Relaxed structures from a DFT study of SF4 adsorbed on bare NiAl(110)

They can include metastable forms and reference structures, such as a clean host or a free molecule. Learned potentials proposed many of the starting structures, and made any amorphous part.

A slab (Al32F4Ni32S), relaxed in r2SCAN+rVV10 with the first 32 atoms held:
69
Lattice="11.4299 0 0 -5.7149 8.0822 0 0 0 27" pbc="T T F"
Al 1.429 0 5
Al 4.286 0 5
Al 7.144 0 5
Al 10.001 0 5
Ni 0 2.021 5
Ni 2.857 2.021 5
Ni 5.715 2.021 5
Ni 8.572 2.021 5
Al -1.429 4.041 5
Al 1.429 4.041 5
Al 4.286 4.041 5
Al 7.144 4.041 5
Ni -2.857 6.062 5
Ni 0 6.062 5
Ni 2.857 6.062 5
Ni 5.715 6.062 5
Ni 0 0 7.021
Ni 2.857 0 7.021
Ni 5.715 0 7.021
Ni 8.572 0 7.021
Al -1.429 2.021 7.021
Al 1.429 2.021 7.021
Al 4.286 2.021 7.021
Al 7.144 2.021 7.021
Ni -2.857 4.041 7.021
Ni 0 4.041 7.021
Ni 2.857 4.041 7.021
Ni 5.715 4.041 7.021
Al -4.286 6.062 7.021
Al -1.429 6.062 7.021
Al 1.429 6.062 7.021
Al 4.286 6.062 7.021
Al 1.42 0.002 9.012
Al 7.155 -0.001 9.002
Ni -0.008 2.022 8.995
Ni 8.579 2.016 9.001
Al -1.428 4.041 9.034
Al 7.158 4.034 9.022
Ni -0.003 6.05 8.984
Ni -2.861 6.056 9.002
Ni 2.857 6.052 9.016
Ni 5.714 6.053 9
Al -1.432 8.08 9.043
Al 4.284 8.075 9.023
Ni 2.88 2.037 9.127
Ni 5.698 2.022 9.08
Al 1.44 4.034 9.071
Al 4.266 4.039 9.101
Ni -2.84 4.044 10.945
Ni -0.032 4.037 10.943
Ni 5.796 4.041 10.912
Ni -2.913 8.052 10.904
Ni 0.056 8.064 10.887
Ni 2.862 8.068 10.918
Ni 5.704 8.058 10.935
Al 1.354 1.966 11.091
Al 7.194 2.009 11.128
Al 9.995 2.008 11.137
Al -1.423 6.075 11.135
Al 1.386 6.1 11.073
Al 4.3 6.071 11.085
Al 7.149 6.051 11.15
Al 4.328 1.936 11.309
Ni 2.762 4.039 11.255
F 4.418 1.887 13.003
S 2.794 4.101 13.208
F 1.972 5.254 13.945
F 2.171 3.009 14.186
F 4.047 4.341 14.153

A slab (Al32F4Ni32S), relaxed in r2SCAN+rVV10 with the first 32 atoms held:
69
Lattice="11.4299 0 0 -5.7149 8.0822 0 0 0 27" pbc="T T F"
Al 1.429 0 5
Al 4.286 0 5
Al 7.144 0 5
Al 10.001 0 5
Ni 0 2.021 5
Ni 2.857 2.021 5
Ni 5.715 2.021 5
Ni 8.572 2.021 5
Al -1.429 4.041 5
Al 1.429 4.041 5
Al 4.286 4.041 5
Al 7.144 4.041 5
Ni -2.857 6.062 5
Ni 0 6.062 5
Ni 2.857 6.062 5
Ni 5.715 6.062 5
Ni 0 0 7.021
Ni 2.857 0 7.021
Ni 5.715 0 7.021
Ni 8.572 0 7.021
Al -1.429 2.021 7.021
Al 1.429 2.021 7.021
Al 4.286 2.021 7.021
Al 7.144 2.021 7.021
Ni -2.857 4.041 7.021
Ni 0 4.041 7.021
Ni 2.857 4.041 7.021
Ni 5.715 4.041 7.021
Al -4.286 6.062 7.021
Al -1.429 6.062 7.021
Al 1.429 6.062 7.021
Al 4.286 6.062 7.021
Al 1.428 0 9.043
Al 4.288 0 9.046
Al 7.143 0 9.041
Al 10 0 9.043
Ni 0.001 2.021 9.015
Ni 2.859 2.02 9.015
Ni 5.713 2.021 9.012
Ni 8.572 2.02 9.013
Al -1.428 4.041 9.04
Al 1.43 4.04 9.041
Al 4.285 4.042 9.04
Al 7.143 4.042 9.04
Ni -2.859 6.062 9.011
Ni 0.003 6.063 9.013
Ni 2.856 6.062 9.015
Ni 5.713 6.062 9.015
Ni 2.858 0 10.946
Ni 8.568 -0.001 10.946
Ni 11.428 0 10.947
Ni -2.858 4.04 10.944
Ni 0.001 4.039 10.944
Ni 2.859 4.039 10.945
Ni 5.712 4.043 10.941
Ni 0.011 8.08 10.961
Al 1.431 2.02 11.147
Al 7.142 2.026 11.129
Al 10 2.02 11.142
Al -4.286 6.062 11.142
Al -1.431 6.058 11.126
Al 1.431 6.055 11.149
Al 4.284 6.062 11.147
Al 4.288 2.021 11.152
S 5.805 0.024 14.273
F 4.998 1.499 14.295
F 7.141 0.831 14.379
F 1.003 6.709 14.405
F -0.234 7.973 15.802

A slab (Al32F4Ni32S), relaxed in r2SCAN+rVV10 with the first 32 atoms held:
69
Lattice="11.4299 0 0 -5.7149 8.0822 0 0 0 27" pbc="T T F"
Al 1.429 0 5
Al 4.286 0 5
Al 7.144 0 5
Al 10.001 0 5
Ni 0 2.021 5
Ni 2.857 2.021 5
Ni 5.715 2.021 5
Ni 8.572 2.021 5
Al -1.429 4.041 5
Al 1.429 4.041 5
Al 4.286 4.041 5
Al 7.144 4.041 5
Ni -2.857 6.062 5
Ni 0 6.062 5
Ni 2.857 6.062 5
Ni 5.715 6.062 5
Ni 0 0 7.021
Ni 2.857 0 7.021
Ni 5.715 0 7.021
Ni 8.572 0 7.021
Al -1.429 2.021 7.021
Al 1.429 2.021 7.021
Al 4.286 2.021 7.021
Al 7.144 2.021 7.021
Ni -2.857 4.041 7.021
Ni 0 4.041 7.021
Ni 2.857 4.041 7.021
Ni 5.715 4.041 7.021
Al -4.286 6.062 7.021
Al -1.429 6.062 7.021
Al 1.429 6.062 7.021
Al 4.286 6.062 7.021
Al 4.285 0.001 9.034
Al 7.129 0.008 9.022
Ni 2.865 2.019 8.996
Ni 5.708 2.026 9.001
Al -1.425 4.044 9.043
Al 1.438 4.04 9.012
Al 4.288 4.049 9.023
Al 7.133 4.042 9.002
Ni -2.855 6.074 8.984
Ni 0.003 6.067 9.002
Ni 2.858 6.071 9
Ni 5.715 6.071 9.015
Al 1.418 0.007 9.072
Al 10.021 0.003 9.101
Ni -0.022 2.005 9.126
Ni 8.589 2.019 9.081
Ni 2.889 0.005 10.944
Ni 8.489 0 10.912
Ni 0.056 4.072 10.904
Ni 2.868 4.066 10.935
Ni 5.71 4.055 10.918
Ni 8.516 4.06 10.887
Ni -0.018 8.08 10.945
Al 4.292 2.034 11.137
Al 7.093 2.033 11.128
Al 1.503 2.076 11.092
Al -4.244 6.024 11.073
Al -1.434 6.049 11.135
Al 1.423 6.073 11.15
Al 4.272 6.053 11.085
Ni 0.097 0.002 11.255
Al -1.47 2.106 11.307
F 9.862 2.151 13.002
S -5.658 8.018 13.208
F -4.837 6.866 13.946
F 4.514 7.771 14.144
F 0.67 1.028 14.193

A slab (Al32F4Ni32S), relaxed in r2SCAN+rVV10 with the first 32 atoms held:
69
Lattice="11.4299 0 0 -5.7149 8.0822 0 0 0 27" pbc="T T F"
Al 1.429 0 5
Al 4.286 0 5
Al 7.144 0 5
Al 10.001 0 5
Ni 0 2.021 5
Ni 2.857 2.021 5
Ni 5.715 2.021 5
Ni 8.572 2.021 5
Al -1.429 4.041 5
Al 1.429 4.041 5
Al 4.286 4.041 5
Al 7.144 4.041 5
Ni -2.857 6.062 5
Ni 0 6.062 5
Ni 2.857 6.062 5
Ni 5.715 6.062 5
Ni 0 0 7.021
Ni 2.857 0 7.021
Ni 5.715 0 7.021
Ni 8.572 0 7.021
Al -1.429 2.021 7.021
Al 1.429 2.021 7.021
Al 4.286 2.021 7.021
Al 7.144 2.021 7.021
Ni -2.857 4.041 7.021
Ni 0 4.041 7.021
Ni 2.857 4.041 7.021
Ni 5.715 4.041 7.021
Al -4.286 6.062 7.021
Al -1.429 6.062 7.021
Al 1.429 6.062 7.021
Al 4.286 6.062 7.021
Al 1.421 0.002 9.042
Al 7.146 0.009 9.022
Ni -0.011 2.024 9.005
Ni 2.856 2.034 8.984
Ni 5.716 2.03 9.018
Ni 8.576 2.027 9.006
Al -1.415 4.047 9.023
Al 1.427 4.038 9.035
Ni 0.013 6.064 9.003
Ni 2.847 6.059 9.001
Al -1.415 8.079 9.003
Al 4.276 8.077 9.012
Al 4.299 4.05 9.073
Al 7.125 4.04 9.104
Ni 5.74 6.044 9.128
Ni -2.877 6.057 9.075
Ni 2.911 0.015 10.888
Ni 5.722 0.01 10.919
Ni 8.563 0.018 10.93
Ni 11.373 0.023 10.905
Ni -2.776 4.044 10.915
Ni 0.014 4.038 10.946
Ni 2.826 4.033 10.944
Al 1.42 2.004 11.132
Al 4.25 1.978 11.068
Al 7.171 2.006 11.095
Al -1.376 6.069 11.127
Al 1.429 6.07 11.146
Al 4.209 6.112 11.097
Al -1.429 2.026 11.165
Ni 5.623 4.034 11.26
Al -4.248 6.136 11.311
F -4.137 6.201 13.004
S 5.641 3.982 13.213
F 4.811 2.835 13.952
F 6.889 3.737 14.16
F 5.022 5.081 14.188

A slab (Al32F4Ni32S), relaxed in r2SCAN+rVV10 with the first 32 atoms held:
69
Lattice="11.4299 0 0 -5.7149 8.0822 0 0 0 27" pbc="T T F"
Al 1.429 0 5
Al 4.286 0 5
Al 7.144 0 5
Al 10.001 0 5
Ni 0 2.021 5
Ni 2.857 2.021 5
Ni 5.715 2.021 5
Ni 8.572 2.021 5
Al -1.429 4.041 5
Al 1.429 4.041 5
Al 4.286 4.041 5
Al 7.144 4.041 5
Ni -2.857 6.062 5
Ni 0 6.062 5
Ni 2.857 6.062 5
Ni 5.715 6.062 5
Ni 0 0 7.021
Ni 2.857 0 7.021
Ni 5.715 0 7.021
Ni 8.572 0 7.021
Al -1.429 2.021 7.021
Al 1.429 2.021 7.021
Al 4.286 2.021 7.021
Al 7.144 2.021 7.021
Ni -2.857 4.041 7.021
Ni 0 4.041 7.021
Ni 2.857 4.041 7.021
Ni 5.715 4.041 7.021
Al -4.286 6.062 7.021
Al -1.429 6.062 7.021
Al 1.429 6.062 7.021
Al 4.286 6.062 7.021
Al 1.435 0.012 9.027
Al 4.304 0.006 8.993
Al 7.143 0.013 8.984
Ni 0.006 1.988 9.003
Ni 8.572 2.029 8.98
Al 1.421 4.04 8.974
Al -1.427 4.054 8.989
Al 4.291 4.076 9.047
Al 7.158 4.063 9.017
Ni 2.815 6.064 8.975
Al 4.271 8.071 9.01
Ni 2.876 2.046 9.07
Ni 5.695 2.082 9.076
Ni -0.004 6.056 9.13
Ni 5.771 6.084 9.121
Ni -2.873 6.075 9.183
Ni 5.761 0.109 10.84
Ni 0.014 3.967 10.833
Ni 2.96 0.079 10.882
Ni -2.786 3.946 10.868
Ni 5.763 4.035 10.909
Ni 2.76 4.079 10.881
Ni 2.791 8.067 10.899
Ni 5.631 8.052 10.942
Al 7.202 2.014 11.104
Al 9.989 1.977 11.093
Al 4.18 6.079 11.069
Al 1.405 2.057 11.157
Al -1.361 6.113 11.301
Al 1.4 6.072 11.274
Al 4.305 2.095 11.362
Al -4.19 6.188 11.491
F -2.657 5.589 12.494
S 1.475 0.237 12.606
F 6.234 5.22 12.556
F 0.003 6.145 12.566
F 4.362 2.178 13.038

A slab (Al32F4Ni32S), relaxed in r2SCAN+rVV10 with the first 32 atoms held:
69
Lattice="11.4299 0 0 -5.7149 8.0822 0 0 0 27" pbc="T T F"
Al 1.429 0 5
Al 4.286 0 5
Al 7.144 0 5
Al 10.001 0 5
Ni 0 2.021 5
Ni 2.857 2.021 5
Ni 5.715 2.021 5
Ni 8.572 2.021 5
Al -1.429 4.041 5
Al 1.429 4.041 5
Al 4.286 4.041 5
Al 7.144 4.041 5
Ni -2.857 6.062 5
Ni 0 6.062 5
Ni 2.857 6.062 5
Ni 5.715 6.062 5
Ni 0 0 7.021
Ni 2.857 0 7.021
Ni 5.715 0 7.021
Ni 8.572 0 7.021
Al -1.429 2.021 7.021
Al 1.429 2.021 7.021
Al 4.286 2.021 7.021
Al 7.144 2.021 7.021
Ni -2.857 4.041 7.021
Ni 0 4.041 7.021
Ni 2.857 4.041 7.021
Ni 5.715 4.041 7.021
Al -4.286 6.062 7.021
Al -1.429 6.062 7.021
Al 1.429 6.062 7.021
Al 4.286 6.062 7.021
Al 1.417 0.002 9.002
Al 4.289 0.003 9.043
Al 7.153 -0.001 9.012
Al 10.003 0.009 9.023
Ni 0 2.031 9.016
Ni 2.861 2.034 8.984
Ni 5.718 2.026 9.002
Ni 8.574 2.03 9.001
Al 4.286 4.042 9.034
Al 7.129 4.05 9.022
Ni 2.865 6.061 8.995
Ni 5.707 6.067 9
Al -1.409 4.045 9.102
Al 1.418 4.049 9.071
Ni -0.021 6.047 9.125
Ni -2.841 6.061 9.082
Ni -0.005 0.015 10.918
Ni 2.801 0.02 10.887
Ni 5.771 0.032 10.904
Ni 8.584 0.026 10.934
Ni 2.889 4.047 10.944
Ni 5.697 4.04 10.946
Ni 8.489 4.042 10.912
Al 1.471 1.983 11.073
Al 4.281 2.008 11.135
Al 7.138 2.033 11.15
Al 9.988 2.013 11.085
Al 1.504 6.118 11.092
Al 4.293 6.076 11.137
Al 7.093 6.075 11.128
Ni 0.102 4.045 11.255
Al -1.469 6.149 11.306
F -1.576 6.184 13
S 0.06 3.979 13.208
F 0.89 2.833 13.946
F -1.193 3.725 14.149
F 0.67 5.077 14.191

A slab (Al32F4Ni32S), relaxed in r2SCAN+rVV10 with the first 32 atoms held:
69
Lattice="11.4299 0 0 -5.7149 8.0822 0 0 0 27" pbc="T T F"
Al 1.429 0 5
Al 4.286 0 5
Al 7.144 0 5
Al 10.001 0 5
Ni 0 2.021 5
Ni 2.857 2.021 5
Ni 5.715 2.021 5
Ni 8.572 2.021 5
Al -1.429 4.041 5
Al 1.429 4.041 5
Al 4.286 4.041 5
Al 7.144 4.041 5
Ni -2.857 6.062 5
Ni 0 6.062 5
Ni 2.857 6.062 5
Ni 5.715 6.062 5
Ni 0 0 7.021
Ni 2.857 0 7.021
Ni 5.715 0 7.021
Ni 8.572 0 7.021
Al -1.429 2.021 7.021
Al 1.429 2.021 7.021
Al 4.286 2.021 7.021
Al 7.144 2.021 7.021
Ni -2.857 4.041 7.021
Ni 0 4.041 7.021
Ni 2.857 4.041 7.021
Ni 5.715 4.041 7.021
Al -4.286 6.062 7.021
Al -1.429 6.062 7.021
Al 1.429 6.062 7.021
Al 4.286 6.062 7.021
Al 1.439 0.006 9.012
Al 7.13 0.004 9.003
Ni 2.867 2.023 9.001
Ni 5.701 2.019 9.003
Al 4.288 4.045 9.035
Al 7.13 4.036 9.023
Ni 2.859 6.049 8.984
Ni -2.861 6.055 9.006
Ni -0.001 6.053 9.019
Ni 5.726 6.059 9.005
Al -1.432 8.074 9.022
Al 4.294 8.08 9.042
Ni -0.024 2.038 9.127
Ni 8.592 2.026 9.075
Al -1.41 4.043 9.104
Al 1.416 4.033 9.073
Ni 5.7 4.045 10.945
Ni 8.49 4.039 10.915
Ni 2.889 4.05 10.944
Ni -5.658 8.06 10.905
Ni -2.848 8.066 10.93
Ni -0.008 8.073 10.919
Ni 2.804 8.068 10.888
Al 1.505 1.972 11.097
Al 4.285 2.013 11.146
Al 7.091 2.015 11.127
Al -1.457 6.078 11.095
Al 1.466 6.105 11.068
Al 4.295 6.079 11.131
Al 7.144 6.057 11.166
Al 9.963 1.948 11.309
Ni 0.092 4.051 11.26
F 9.852 1.883 13.002
S 0.073 4.106 13.213
F 0.907 5.25 13.951
F 0.685 3.005 14.189
F -1.176 4.357 14.159

A slab (Al32F4Ni32S), relaxed in r2SCAN+rVV10 with the first 32 atoms held:
69
Lattice="11.4299 0 0 -5.7149 8.0822 0 0 0 27" pbc="T T F"
Al 1.429 0 5
Al 4.286 0 5
Al 7.144 0 5
Al 10.001 0 5
Ni 0 2.021 5
Ni 2.857 2.021 5
Ni 5.715 2.021 5
Ni 8.572 2.021 5
Al -1.429 4.041 5
Al 1.429 4.041 5
Al 4.286 4.041 5
Al 7.144 4.041 5
Ni -2.857 6.062 5
Ni 0 6.062 5
Ni 2.857 6.062 5
Ni 5.715 6.062 5
Ni 0 0 7.021
Ni 2.857 0 7.021
Ni 5.715 0 7.021
Ni 8.572 0 7.021
Al -1.429 2.021 7.021
Al 1.429 2.021 7.021
Al 4.286 2.021 7.021
Al 7.144 2.021 7.021
Ni -2.857 4.041 7.021
Ni 0 4.041 7.021
Ni 2.857 4.041 7.021
Ni 5.715 4.041 7.021
Al -4.286 6.062 7.021
Al -1.429 6.062 7.021
Al 1.429 6.062 7.021
Al 4.286 6.062 7.021
Al 7.144 -0.001 9.034
Ni 0 2.012 9.013
Ni 2.856 2.011 9.001
Ni 5.712 2.015 9.001
Ni 8.57 2.008 8.984
Al -1.418 4.04 9.002
Al 1.427 4.033 9.023
Al 4.277 4.042 9.012
Al 7.141 4.038 9.043
Ni 0.007 6.056 9
Ni 2.85 6.063 8.995
Al -1.414 8.074 9.022
Ni -2.874 6.063 9.082
Ni 5.737 6.077 9.126
Al -4.307 8.079 9.102
Al 4.298 8.075 9.072
Ni 5.732 0.001 10.945
Ni -2.802 4.021 10.887
Ni 0.005 4.026 10.918
Ni 2.846 4.014 10.934
Ni 5.661 4.009 10.904
Ni -2.775 8.081 10.913
Ni 2.825 8.077 10.944
Al 1.441 2.027 11.085
Al 4.291 2.008 11.149
Al 7.149 2.033 11.136
Al 9.96 2.058 11.073
Al -1.378 6.048 11.127
Al 1.423 6.047 11.137
Al 4.212 6.004 11.092
Al 7.185 5.975 11.308
Ni 5.615 8.078 11.259
F -4.13 5.935 13.002
S 11.356 0.052 13.211
F 10.517 1.193 13.947
F 1.173 0.314 14.156
F 5.035 7.032 14.191

A slab (Al32F4Ni32S), relaxed in rev-vdW-DF2 with the first 32 atoms held:
69
Lattice="11.5225 0 0 -5.7612 8.1476 0 0 0 27.2187" pbc="T T F"
Al 1.441 0 5.04
Al 4.321 0 5.04
Al 7.202 0 5.04
Al 10.082 0 5.04
Ni 0 2.037 5.04
Ni 2.88 2.037 5.04
Ni 5.761 2.037 5.04
Ni 8.641 2.037 5.04
Al -1.441 4.074 5.04
Al 1.441 4.074 5.04
Al 4.321 4.074 5.04
Al 7.202 4.074 5.04
Ni -2.88 6.111 5.04
Ni 0 6.111 5.04
Ni 2.88 6.111 5.04
Ni 5.761 6.111 5.04
Ni 0 0 7.078
Ni 2.88 0 7.078
Ni 5.761 0 7.078
Ni 8.641 0 7.078
Al -1.441 2.037 7.078
Al 1.441 2.037 7.078
Al 4.321 2.037 7.078
Al 7.202 2.037 7.078
Ni -2.88 4.074 7.078
Ni 0 4.074 7.078
Ni 2.88 4.074 7.078
Ni 5.761 4.074 7.078
Al -4.321 6.111 7.078
Al -1.441 6.111 7.078
Al 1.441 6.111 7.078
Al 4.321 6.111 7.078
Al 1.44 0.001 9.118
Al 4.323 0.001 9.122
Al 7.201 0.001 9.117
Al 10.082 0 9.119
Ni 0.001 2.038 9.084
Ni 2.882 2.036 9.084
Ni 5.759 2.038 9.08
Ni 8.641 2.037 9.082
Al -1.44 4.074 9.116
Al 1.441 4.073 9.117
Al 4.319 4.075 9.116
Al 7.201 4.076 9.116
Ni -2.881 6.112 9.079
Ni 0.003 6.113 9.083
Ni 2.879 6.112 9.084
Ni 5.759 6.112 9.084
Ni -0.001 0.001 11.041
Ni 2.881 0.001 11.038
Ni 8.637 0 11.038
Ni -2.881 4.074 11.037
Ni 0.002 4.072 11.036
Ni 2.882 4.073 11.039
Ni 5.758 4.077 11.033
Ni 5.772 0 11.056
Al -1.441 2.037 11.243
Al 1.443 2.037 11.249
Al 7.201 2.043 11.229
Al -4.321 6.112 11.243
Al -1.443 6.108 11.226
Al 4.319 6.112 11.249
Al 4.322 2.039 11.255
Al 1.441 6.105 11.254
S 5.787 0.026 14.356
F 4.975 1.527 14.38
F 7.151 0.829 14.479
F 0.93 6.736 14.467
F -0.29 8.038 15.912

A slab (Al32F4Ni32S), relaxed in vdW-DF2 with the first 32 atoms held:
69
Lattice="11.7522 0 0 -5.8761 8.3101 0 0 0 27.7614" pbc="T T F"
Al 1.469 0 5.141
Al 4.407 0 5.141
Al 7.346 0 5.141
Al 10.283 0 5.141
Ni 0 2.078 5.141
Ni 2.938 2.078 5.141
Ni 5.876 2.078 5.141
Ni 8.814 2.078 5.141
Al -1.469 4.155 5.141
Al 1.469 4.155 5.141
Al 4.407 4.155 5.141
Al 7.346 4.155 5.141
Ni -2.938 6.233 5.141
Ni 0 6.233 5.141
Ni 2.938 6.233 5.141
Ni 5.876 6.233 5.141
Ni 0 0 7.219
Ni 2.938 0 7.219
Ni 5.876 0 7.219
Ni 8.814 0 7.219
Al -1.469 2.078 7.219
Al 1.469 2.078 7.219
Al 4.407 2.078 7.219
Al 7.346 2.078 7.219
Ni -2.938 4.155 7.219
Ni 0 4.155 7.219
Ni 2.938 4.155 7.219
Ni 5.876 4.155 7.219
Al -4.407 6.233 7.219
Al -1.469 6.233 7.219
Al 1.469 6.233 7.219
Al 4.407 6.233 7.219
Ni -2.938 6.234 9.25
Al 1.468 0 9.312
Al 4.409 0.001 9.316
Al 7.343 0.001 9.312
Al 10.284 0 9.311
Ni 0.002 2.078 9.254
Ni 2.939 2.076 9.254
Ni 5.873 2.077 9.251
Ni 8.814 2.077 9.252
Al -1.468 4.155 9.309
Al 1.471 4.155 9.31
Al 4.404 4.157 9.309
Al 7.345 4.157 9.309
Ni 0.003 6.236 9.253
Ni 2.936 6.235 9.254
Ni 5.874 6.233 9.254
Ni -0.001 0.001 11.28
Ni 2.937 0.001 11.277
Ni 5.882 0.003 11.302
Ni 8.814 0 11.274
Ni -2.939 4.155 11.276
Ni 0.003 4.153 11.274
Ni 2.938 4.156 11.278
Ni 5.872 4.159 11.271
Al -1.468 2.078 11.479
Al 1.472 2.078 11.486
Al 4.406 2.083 11.489
Al 7.345 2.084 11.46
Al -4.407 6.234 11.478
Al -1.471 6.229 11.458
Al 1.469 6.228 11.487
Al 4.405 6.233 11.486
S 5.783 0.044 14.707
F 7.189 0.848 14.743
F 4.964 1.592 14.685
F 0.808 6.869 14.819
F -0.325 8.298 16.317

A slab (Al32F4Ni32S), relaxed in rev-vdW-DF2 with the first 32 atoms held:
69
Lattice="11.5225 0 0 -5.7612 8.1476 0 0 0 27.2187" pbc="T T F"
Al 1.441 0 5.04
Al 4.321 0 5.04
Al 7.202 0 5.04
Al 10.082 0 5.04
Ni 0 2.037 5.04
Ni 2.88 2.037 5.04
Ni 5.761 2.037 5.04
Ni 8.641 2.037 5.04
Al -1.441 4.074 5.04
Al 1.441 4.074 5.04
Al 4.321 4.074 5.04
Al 7.202 4.074 5.04
Ni -2.88 6.111 5.04
Ni 0 6.111 5.04
Ni 2.88 6.111 5.04
Ni 5.761 6.111 5.04
Ni 0 0 7.078
Ni 2.88 0 7.078
Ni 5.761 0 7.078
Ni 8.641 0 7.078
Al -1.441 2.037 7.078
Al 1.441 2.037 7.078
Al 4.321 2.037 7.078
Al 7.202 2.037 7.078
Ni -2.88 4.074 7.078
Ni 0 4.074 7.078
Ni 2.88 4.074 7.078
Ni 5.761 4.074 7.078
Al -4.321 6.111 7.078
Al -1.441 6.111 7.078
Al 1.441 6.111 7.078
Al 4.321 6.111 7.078
Ni 2.853 2.013 9.023
Al 4.325 0.007 9.084
Al 7.186 0.024 9.081
Al 10.102 0.004 9.095
Ni -0.003 2.021 9.109
Al -1.408 4.084 9.07
Al 1.436 4.084 9.054
Al 4.29 4.08 9.051
Al 7.193 4.099 9.127
Ni -2.867 6.1 9.095
Ni 0.025 6.136 9.073
Al -4.308 8.133 9.065
Ni 5.786 2.06 9.181
Ni 8.633 2.082 9.216
Ni 5.736 6.103 9.18
Ni 2.889 6.142 9.257
Ni 8.627 0.069 10.876
Ni 2.828 4.007 10.939
Ni 0.126 0.034 10.964
Ni -2.69 4.105 11.027
Ni 0.066 4.086 10.995
Ni 5.517 4.08 11.032
Ni -2.872 8.126 10.994
Ni -0.06 8.116 11.009
Al 1.466 2.028 11.24
Al 4.219 2.026 11.182
Al -4.287 6.126 11.202
Al -1.394 6.131 11.235
Al -1.345 2.108 11.337
Al 7.179 2.223 11.334
Al 1.393 6.093 11.322
Al 4.145 6.058 11.572
F 6.681 1.184 12.641
S 7.176 4.3 12.623
F 9.505 1.296 12.708
F 2.582 6.228 12.726
F 5.169 6.907 12.697

A slab (Al32F4Ni32S), relaxed in vdW-DF2 with the first 32 atoms held:
69
Lattice="11.7522 0 0 -5.8761 8.3101 0 0 0 27.7614" pbc="T T F"
Al 1.469 0 5.141
Al 4.407 0 5.141
Al 7.346 0 5.141
Al 10.283 0 5.141
Ni 0 2.078 5.141
Ni 2.938 2.078 5.141
Ni 5.876 2.078 5.141
Ni 8.814 2.078 5.141
Al -1.469 4.155 5.141
Al 1.469 4.155 5.141
Al 4.407 4.155 5.141
Al 7.346 4.155 5.141
Ni -2.938 6.233 5.141
Ni 0 6.233 5.141
Ni 2.938 6.233 5.141
Ni 5.876 6.233 5.141
Ni 0 0 7.219
Ni 2.938 0 7.219
Ni 5.876 0 7.219
Ni 8.814 0 7.219
Al -1.469 2.078 7.219
Al 1.469 2.078 7.219
Al 4.407 2.078 7.219
Al 7.346 2.078 7.219
Ni -2.938 4.155 7.219
Ni 0 4.155 7.219
Ni 2.938 4.155 7.219
Ni 5.876 4.155 7.219
Al -4.407 6.233 7.219
Al -1.469 6.233 7.219
Al 1.469 6.233 7.219
Al 4.407 6.233 7.219
Ni 2.914 2.055 9.191
Al -1.439 4.159 9.245
Al 1.468 4.167 9.228
Al 4.384 4.161 9.238
Ni 0.016 6.256 9.21
Al -4.395 8.304 9.248
Al 4.393 0.007 9.251
Al 7.325 0.019 9.268
Ni -0.016 2.065 9.281
Al 7.332 4.175 9.322
Ni -2.934 6.215 9.273
Ni 5.89 6.219 9.311
Al 4.437 8.295 9.284
Ni 5.913 2.102 9.402
Ni 8.8 2.12 9.44
Ni 2.957 6.252 9.503
Ni 8.82 0.057 11.086
Ni 0.131 0.033 11.191
Ni 2.87 4.059 11.167
Ni 0.068 4.152 11.195
Ni -2.936 8.279 11.228
Ni -0.127 8.274 11.204
Ni -2.7 4.169 11.253
Ni 5.526 4.159 11.32
Al 4.287 2.043 11.442
Al -4.377 6.262 11.414
Al 1.493 2.054 11.461
Al -1.427 6.244 11.466
Al 7.319 2.335 11.59
Al 1.337 6.222 11.557
Al -1.359 2.125 11.699
Al 4.044 6.054 12.09
F 7.156 1.234 12.912
S 7.311 4.461 12.873
F 2.421 6.314 13.071
F 5.07 7.003 13.087
F 10.193 1.758 13.346
